Relaxed crystal structures

K3Sc2Sb3 (C2/m), relaxed in r2SCAN:
{"group": "C2/m", "cell": {"a": 15.916, "b": 4.896, "c": 8.114, "beta": 111.28}, "sites": [["K", "4i", 0.6437, 0, 0.283], ["K", "2c", 0, 0, 0.5], ["Sc", "4i", 0.8404, 0, 0.0612], ["Sb", "4i", 0.3232, 0, 0.2439], ["Sb", "2a", 0, 0, 0]]}

Cs3Sc2Sb3 (P-62m), relaxed in r2SCAN:
{"group": "P-62m", "cell": {"a": 9.032, "c": 5.386}, "sites": [["Cs", "3g", 0.2697, 0, 0.5], ["Sc", "2c", "1/3", "2/3", 0], ["Sb", "3f", 0.6059, 0, 0]]}

Cs3Sc2Sb3 (C2/m), relaxed in r2SCAN:
{"group": "C2/m", "cell": {"a": 15.992, "b": 5.088, "c": 8.836, "beta": 110.33}, "sites": [["Cs", "2a", 0, 0, 0], ["Cs", "4i", 0.3586, 0, 0.2075], ["Sc", "4i", 0.1595, 0, 0.4423], ["Sb", "2c", 0, 0, 0.5], ["Sb", "4i", 0.3234, 0, 0.7145]]}

CsScSb2 (P-6m2), relaxed in r2SCAN:
{"group": "P-6m2", "cell": {"a": 4.644, "c": 8.192}, "sites": [["Sc", "1a", 0, 0, 0], ["Sb", "2h", "1/3", "2/3", 0.1703], ["Cs", "1f", "2/3", "1/3", 0.5]]}

K3Sc2Sb3 (C2/m), relaxed in r2SCAN:
{"group": "C2/m", "cell": {"a": 14.607, "b": 4.304, "c": 9.045, "beta": 110.13}, "sites": [["K", "4i", 0.1729, 0, 0.3474], ["K", "2d", 0, 0.5, 0.5], ["Sc", "4i", 0.3661, 0, 0.0396], ["Sb", "4i", 0.8165, 0, 0.232], ["Sb", "2a", 0, 0, 0]]}
